Relaxed structures from a DFT study of these cases:
- the reaction Al(hfac)* + F* + Hhfac(g) → Al(hfac)2* + HF(g) at a top Al atom (originally bonded to 2 O and 2 F) on amorphous Al2O3 with 7.2 F per nm²
- the reaction Al(hfac)2* + F* → Al vacancy + AlF(hfac)2(g) at a top Al atom (originally bonded to 2 O and 2 F) on amorphous Al2O3 with 7.2 F per nm²
- the reaction Al* + 3 F* → Al vacancy + AlF3(g) at a top Al atom (originally bonded to 2 O and 2 F) on amorphous Al2O3 with 7.2 F per nm²
- the reaction Al* + 3 F* + 2 Hhfac(g) → Al vacancy + AlF(hfac)2(g) + 2 HF(g) at a top Al atom (originally bonded to 2 O and 2 F) on amorphous Al2O3 with 7.2 F per nm²
- a top Al atom (originally bonded to 2 O and 2 F) carrying 1 hfac (the surface has 1 F fewer) on amorphous Al2O3 with 7.2 F per nm²
- a top Al atom (originally bonded to 2 O and 2 F) carrying 2 hfac (the surface has 2 F fewer) on amorphous Al2O3 with 7.2 F per nm²

They can include metastable forms and reference structures, such as a clean host or a free molecule. Learned potentials proposed many of the starting structures, and made any amorphous part.

A slab (Al36C10F18H8O57), relaxed in r2SCAN+rVV10 with the first 52 atoms held:
129
Lattice="10.3634 0 0 -0.0736 10.699 0 0 0 30" pbc="T T F"
H 0.559 4.656 6
H 9.607 0.713 6.199
H 5.632 10.403 6.731
O 0.467 5.129 6.829
O 9.748 10.666 6.761
H 9.216 6.821 7.071
O 5.081 10.394 7.52
H 5.85 3.325 7.611
H 1.074 0.032 7.696
O 8.667 6.339 7.703
O 9.895 2.857 7.856
O 7.309 9.059 7.923
O 7.394 1.112 8.008
O 5.21 2.731 8.013
O 2.407 3.369 8.13
Al 9.449 4.684 8.081
Al 1.776 5.05 8.104
O 2.843 6.349 8.106
Al 8.641 10.293 8.097
O 1.708 0.529 8.281
Al 1.059 2.227 8.485
Al 5.694 1.061 8.626
O 7.882 4.029 8.639
O 9.609 8.793 8.656
Al 8.473 2.212 8.85
Al 5.698 9.097 8.78
Al 8.071 7.672 8.858
O 3.776 9.044 9.201
Al 3.864 3.176 9.336
O 0.419 4.942 9.326
O 9.387 0.712 9.424
Al 3.141 7.388 9.432
O 4.031 1.361 9.509
O 6.329 7.542 9.528
Al 2.936 10.63 9.5
O 5.972 10.427 9.972
Al 6.879 4.149 10.114
O 0.801 2.328 10.245
O 5.134 4.168 10.174
Al 10.305 8.272 10.16
O 1.593 7.613 10.329
O 9.011 7.104 10.36
O 7.605 2.534 10.503
O 2.728 4.054 10.619
Al 0.226 0.58 10.739
O 4.096 6.629 10.674
Al 0.954 4.024 10.781
O 1.936 10.629 10.955
O 7.274 5.504 11.122
Al 5.875 6.843 11.183
O 9.971 9.604 11.252
Al 4.009 4.947 11.604
Al 5.931 10.089 11.646
Al 8.885 5.881 11.697
O 10.036 4.483 11.917
Al 1.98 7.35 12.035
Al 8.085 1.85 12.073
O 9.799 1.294 12.216
O 6.372 8.443 12.224
O 2.365 5.763 12.424
O 6.988 0.546 12.535
O 5.283 5.882 12.578
O 4.459 10.555 12.563
O 0.32 7.506 12.706
Al 2.622 10.453 12.68
Al 10.054 9.193 12.944
O 2.792 8.571 13.052
O 2.365 1.547 13.16
O 8.014 3.164 13.223
O 3.696 3.972 13.164
Al 0.644 1.315 13.547
O 8.691 5.876 13.527
O 0.908 10.275 13.599
Al 9.592 4.119 13.798
Al 5.581 0.545 13.905
O 5.462 2.298 13.946
Al 3.657 2.453 14.038
Al 2.429 4.958 14.029
Al 7.069 8.597 13.957
O 8.81 8.613 13.966
Al 5.214 5.966 14.286
Al 10.136 6.797 14.305
O 0.672 5.203 14.387
O 10.3 2.533 14.539
Al 6.859 3.163 14.6
Al 2.842 7.93 14.719
O 3.516 6.292 14.799
O 6.523 7.133 14.78
O 6.505 10.082 14.823
F 3.989 0.775 14.892
O 6.188 4.727 15.056
F 2.71 3.442 15.227
Al 7.715 5.743 15.191
F 1.148 7.718 15.172
O 8.598 4.148 15.435
O 7.395 1.927 15.764
F 9.128 6.716 15.794
F 3.597 8.951 15.766
F 9.228 0.473 15.899
Al 9.132 2.41 15.902
Al 7.418 0.186 16.323
O 7.707 9.176 17.038
O 5.71 0.28 17.149
F 7.156 6.104 17.314
O 10.075 2.748 17.372
F 3.055 0.502 17.493
C 6.888 8.478 17.707
C 5.052 10.049 17.75
O 8.074 0.894 18.108
F 2.246 3.285 18.133
C 5.588 8.792 18.056
C 7.442 7.137 18.223
C 3.662 10.405 18.307
F 8.744 7.154 18.394
C 0.051 2.526 18.569
H 4.995 8.087 18.616
F 2.926 9.315 18.558
C 1.245 3.39 19.005
F 0.861 4.676 19.049
C 8.68 0.925 19.191
F 6.856 6.752 19.351
F 3.904 0.358 19.477
C 9.824 1.681 19.489
F 8.32 9.449 20.072
F 1.703 3.055 20.217
C 8.094 0.042 20.314
F 6.764 0.154 20.347
H 10.243 1.63 20.48
F 8.571 0.349 21.524

A slab (Al36C10F18H8O57), relaxed in r2SCAN+rVV10 with the first 52 atoms held:
129
Lattice="10.3634 0 0 -0.0736 10.699 0 0 0 30" pbc="T T F"
H 0.559 4.656 6
H 9.607 0.713 6.199
H 5.632 10.403 6.731
O 0.467 5.129 6.829
O 9.748 10.666 6.761
H 9.216 6.821 7.071
O 5.081 10.394 7.52
H 5.85 3.325 7.611
H 1.074 0.032 7.696
O 8.667 6.339 7.703
O 9.895 2.857 7.856
O 7.309 9.059 7.923
O 7.394 1.112 8.008
O 5.21 2.731 8.013
O 2.407 3.369 8.13
Al 9.449 4.684 8.081
Al 1.776 5.05 8.104
O 2.843 6.349 8.106
Al 8.641 10.293 8.097
O 1.708 0.529 8.281
Al 1.059 2.227 8.485
Al 5.694 1.061 8.626
O 7.882 4.029 8.639
O 9.609 8.793 8.656
Al 8.473 2.212 8.85
Al 5.698 9.097 8.78
Al 8.071 7.672 8.858
O 3.776 9.044 9.201
Al 3.864 3.176 9.336
O 0.419 4.942 9.326
O 9.387 0.712 9.424
Al 3.141 7.388 9.432
O 4.031 1.361 9.509
O 6.329 7.542 9.528
Al 2.936 10.63 9.5
O 5.972 10.427 9.972
Al 6.879 4.149 10.114
O 0.801 2.328 10.245
O 5.134 4.168 10.174
Al 10.305 8.272 10.16
O 1.593 7.613 10.329
O 9.011 7.104 10.36
O 7.605 2.534 10.503
O 2.728 4.054 10.619
Al 0.226 0.58 10.739
O 4.096 6.629 10.674
Al 0.954 4.024 10.781
O 1.936 10.629 10.955
O 7.274 5.504 11.122
Al 5.875 6.843 11.183
O 9.971 9.604 11.252
Al 4.009 4.947 11.604
Al 5.932 10.093 11.645
Al 8.879 5.911 11.676
O 10.038 4.544 11.881
Al 1.976 7.338 12.042
Al 8.114 1.842 12.073
O 6.386 8.443 12.221
O 9.805 1.233 12.275
O 2.36 5.74 12.414
O 6.976 0.559 12.541
O 5.285 5.871 12.577
O 4.457 10.558 12.559
O 0.308 7.517 12.701
Al 2.611 10.44 12.683
Al 10.05 9.201 12.932
O 2.837 8.531 13.049
O 8.03 3.196 13.173
O 3.705 3.962 13.197
O 2.384 1.49 13.281
O 8.685 5.917 13.505
O 0.964 10.199 13.539
Al 0.629 1.244 13.721
Al 9.624 4.22 13.695
Al 5.571 0.549 13.884
Al 7.056 8.558 13.947
Al 2.404 4.959 14.035
O 8.815 8.63 14.006
O 5.502 2.293 14.064
Al 3.667 2.451 14.103
O 0.116 2.81 14.326
Al 5.192 5.895 14.289
Al 10.119 6.875 14.329
O 0.67 5.322 14.396
Al 6.974 3.124 14.618
Al 2.851 7.92 14.724
O 3.506 6.27 14.803
O 6.505 7.093 14.763
O 6.461 10.05 14.809
F 4.053 0.741 14.97
O 6.215 4.685 15.069
Al 7.717 5.722 15.12
F 1.14 7.789 15.191
F 2.734 3.461 15.287
F 10.195 0.789 15.405
O 8.597 4.121 15.386
O 7.719 1.726 15.584
Al 9.38 2.449 15.709
F 9.072 6.696 15.811
F 3.623 8.893 15.809
Al 7.273 0.111 16.294
O 7.048 9.02 17.025
O 5.904 0.708 17.332
O 10.059 2.799 17.339
O 8.711 0.299 17.463
F 5.001 6.538 17.481
F 7.168 6.455 17.586
F 9.785 8.457 17.741
F 3.225 1.404 17.761
C 6.119 8.604 17.752
C 6.077 7.094 18.049
C 5.115 0.029 18.066
C 9.627 0.038 18.281
C 0.252 2.277 18.34
F 1.909 3.969 18.329
C 5.106 9.377 18.33
C 4.019 0.881 18.703
C 0.16 0.967 18.799
C 9.654 9.282 18.775
H 4.359 8.909 18.951
C 1.096 3.29 19.133
F 4.565 1.887 19.393
F 6.011 6.872 19.366
F 3.252 0.167 19.543
F 8.538 8.948 19.452
H 0.819 0.663 19.594
F 0.331 9.096 19.596
F 0.264 4.162 19.727
F 1.83 2.707 20.089

A slab (Al36C10F18H8O57), relaxed in r2SCAN+rVV10 with the first 52 atoms held:
129
Lattice="10.3634 0 0 -0.0736 10.699 0 0 0 30" pbc="T T F"
H 0.559 4.656 6
H 9.607 0.713 6.199
H 5.632 10.403 6.731
O 0.467 5.129 6.829
O 9.748 10.666 6.761
H 9.216 6.821 7.071
O 5.081 10.394 7.52
H 5.85 3.325 7.611
H 1.074 0.032 7.696
O 8.667 6.339 7.703
O 9.895 2.857 7.856
O 7.309 9.059 7.923
O 7.394 1.112 8.008
O 5.21 2.731 8.013
O 2.407 3.369 8.13
Al 9.449 4.684 8.081
Al 1.776 5.05 8.104
O 2.843 6.349 8.106
Al 8.641 10.293 8.097
O 1.708 0.529 8.281
Al 1.059 2.227 8.485
Al 5.694 1.061 8.626
O 7.882 4.029 8.639
O 9.609 8.793 8.656
Al 8.473 2.212 8.85
Al 5.698 9.097 8.78
Al 8.071 7.672 8.858
O 3.776 9.044 9.201
Al 3.864 3.176 9.336
O 0.419 4.942 9.326
O 9.387 0.712 9.424
Al 3.141 7.388 9.432
O 4.031 1.361 9.509
O 6.329 7.542 9.528
Al 2.936 10.63 9.5
O 5.972 10.427 9.972
Al 6.879 4.149 10.114
O 0.801 2.328 10.245
O 5.134 4.168 10.174
Al 10.305 8.272 10.16
O 1.593 7.613 10.329
O 9.011 7.104 10.36
O 7.605 2.534 10.503
O 2.728 4.054 10.619
Al 0.226 0.58 10.739
O 4.096 6.629 10.674
Al 0.954 4.024 10.781
O 1.936 10.629 10.955
O 7.274 5.504 11.122
Al 5.875 6.843 11.183
O 9.971 9.604 11.252
Al 4.009 4.947 11.604
Al 5.931 10.09 11.647
Al 8.885 5.881 11.697
O 10.036 4.482 11.917
Al 1.981 7.35 12.035
Al 8.084 1.85 12.073
O 9.799 1.294 12.215
O 6.371 8.444 12.225
O 2.365 5.763 12.424
O 6.987 0.546 12.536
O 5.283 5.882 12.578
O 4.458 10.555 12.564
O 0.32 7.506 12.706
Al 2.622 10.453 12.68
Al 10.054 9.193 12.944
O 2.792 8.571 13.052
O 2.365 1.549 13.156
O 8.014 3.163 13.225
O 3.697 3.972 13.164
Al 0.644 1.316 13.546
O 8.692 5.875 13.527
O 0.908 10.276 13.598
Al 9.592 4.118 13.799
Al 5.58 0.544 13.907
O 5.462 2.296 13.949
Al 3.656 2.453 14.037
Al 2.43 4.958 14.028
Al 7.068 8.598 13.958
O 8.809 8.615 13.965
Al 5.215 5.966 14.286
Al 10.138 6.795 14.304
O 0.673 5.202 14.386
O 10.301 2.532 14.539
Al 6.858 3.162 14.602
Al 2.843 7.931 14.719
O 3.517 6.292 14.799
O 6.524 7.133 14.78
O 6.504 10.082 14.825
F 3.985 0.775 14.894
O 6.189 4.727 15.055
F 2.709 3.441 15.225
Al 7.716 5.743 15.192
F 1.148 7.718 15.17
O 8.6 4.147 15.436
O 7.396 1.927 15.767
F 9.13 6.716 15.793
F 3.596 8.952 15.768
F 9.231 0.474 15.907
Al 9.133 2.41 15.904
Al 7.418 0.186 16.327
O 7.712 9.175 17.038
O 5.709 0.274 17.154
F 7.163 6.1 17.311
O 10.075 2.745 17.376
F 3.062 0.506 17.528
C 6.895 8.474 17.707
C 5.056 10.041 17.757
O 8.069 0.888 18.116
F 2.243 3.301 18.073
C 5.596 8.785 18.059
C 7.452 7.132 18.221
C 3.67 10.392 18.325
F 8.754 7.149 18.388
C 0.077 2.486 18.558
H 5.006 8.079 18.621
F 2.931 9.302 18.56
C 1.285 3.331 18.995
C 8.697 0.898 19.186
F 0.892 4.608 19.15
F 6.869 6.746 19.35
F 3.919 0.326 19.505
C 9.861 1.628 19.471
F 8.338 9.423 20.075
F 1.803 2.916 20.158
C 8.114 0.017 20.314
F 6.785 0.131 20.355
H 10.3 1.551 20.452
F 8.599 0.326 21.521

A slab (Al36C10F18H8O57), relaxed in r2SCAN+rVV10 with the first 52 atoms held:
129
Lattice="10.3634 0 0 -0.0736 10.699 0 0 0 30" pbc="T T F"
H 0.559 4.656 6
H 9.607 0.713 6.199
H 5.632 10.403 6.731
O 0.467 5.129 6.829
O 9.748 10.666 6.761
H 9.216 6.821 7.071
O 5.081 10.394 7.52
H 5.85 3.325 7.611
H 1.074 0.032 7.696
O 8.667 6.339 7.703
O 9.895 2.857 7.856
O 7.309 9.059 7.923
O 7.394 1.112 8.008
O 5.21 2.731 8.013
O 2.407 3.369 8.13
Al 9.449 4.684 8.081
Al 1.776 5.05 8.104
O 2.843 6.349 8.106
Al 8.641 10.293 8.097
O 1.708 0.529 8.281
Al 1.059 2.227 8.485
Al 5.694 1.061 8.626
O 7.882 4.029 8.639
O 9.609 8.793 8.656
Al 8.473 2.212 8.85
Al 5.698 9.097 8.78
Al 8.071 7.672 8.858
O 3.776 9.044 9.201
Al 3.864 3.176 9.336
O 0.419 4.942 9.326
O 9.387 0.712 9.424
Al 3.141 7.388 9.432
O 4.031 1.361 9.509
O 6.329 7.542 9.528
Al 2.936 10.63 9.5
O 5.972 10.427 9.972
Al 6.879 4.149 10.114
O 0.801 2.328 10.245
O 5.134 4.168 10.174
Al 10.305 8.272 10.16
O 1.593 7.613 10.329
O 9.011 7.104 10.36
O 7.605 2.534 10.503
O 2.728 4.054 10.619
Al 0.226 0.58 10.739
O 4.096 6.629 10.674
Al 0.954 4.024 10.781
O 1.936 10.629 10.955
O 7.274 5.504 11.122
Al 5.875 6.843 11.183
O 9.971 9.604 11.252
Al 4.009 4.947 11.604
Al 5.932 10.096 11.648
Al 8.879 5.912 11.677
O 10.038 4.545 11.88
Al 1.973 7.332 12.036
Al 8.116 1.842 12.074
O 6.386 8.444 12.223
O 9.807 1.232 12.278
O 2.362 5.738 12.415
O 6.978 0.558 12.543
O 5.285 5.872 12.579
O 4.459 10.559 12.572
O 0.307 7.515 12.698
Al 2.611 10.438 12.682
Al 10.051 9.201 12.931
O 2.834 8.529 13.029
O 8.032 3.199 13.171
O 3.707 3.957 13.193
O 2.387 1.487 13.285
O 8.687 5.919 13.506
O 0.964 10.198 13.544
Al 0.632 1.243 13.727
Al 9.624 4.22 13.694
Al 5.578 0.547 13.895
Al 7.059 8.56 13.949
Al 2.407 4.953 14.035
O 8.817 8.633 14.006
O 5.508 2.292 14.069
Al 3.672 2.45 14.104
O 0.117 2.81 14.325
Al 5.199 5.896 14.291
Al 10.125 6.873 14.327
O 0.673 5.32 14.394
Al 6.981 3.125 14.619
Al 2.855 7.911 14.698
O 3.51 6.263 14.8
O 6.509 7.096 14.77
O 6.472 10.05 14.818
F 4.052 0.755 14.988
O 6.221 4.687 15.07
Al 7.723 5.726 15.125
F 1.152 7.788 15.184
F 2.734 3.463 15.285
F 10.215 0.8 15.431
O 8.601 4.125 15.384
O 7.735 1.728 15.582
Al 9.391 2.46 15.718
F 3.669 8.897 15.735
F 9.085 6.701 15.809
Al 7.299 0.114 16.3
O 7.124 9.037 17.053
O 5.856 0.686 17.256
O 10.047 2.855 17.346
O 8.708 0.369 17.504
F 5.062 6.493 17.537
F 2.649 0.054 17.617
F 7.232 6.452 17.572
C 6.148 8.591 17.704
F 9.883 8.572 17.728
C 4.923 10.656 17.84
F 3.681 1.936 17.895
C 6.146 7.091 18.047
C 3.685 0.65 18.223
C 5.046 9.316 18.152
C 9.619 0.122 18.333
C 0.204 2.374 18.387
F 1.792 4.13 18.367
H 4.237 8.809 18.655
C 9.707 9.358 18.787
C 0.106 1.078 18.881
C 1.013 3.419 19.175
F 6.129 6.916 19.373
F 8.608 8.951 19.448
F 3.481 0.551 19.554
F 0.389 9.199 19.608
H 0.752 0.795 19.695
F 0.15 4.257 19.775
F 1.775 2.865 20.126
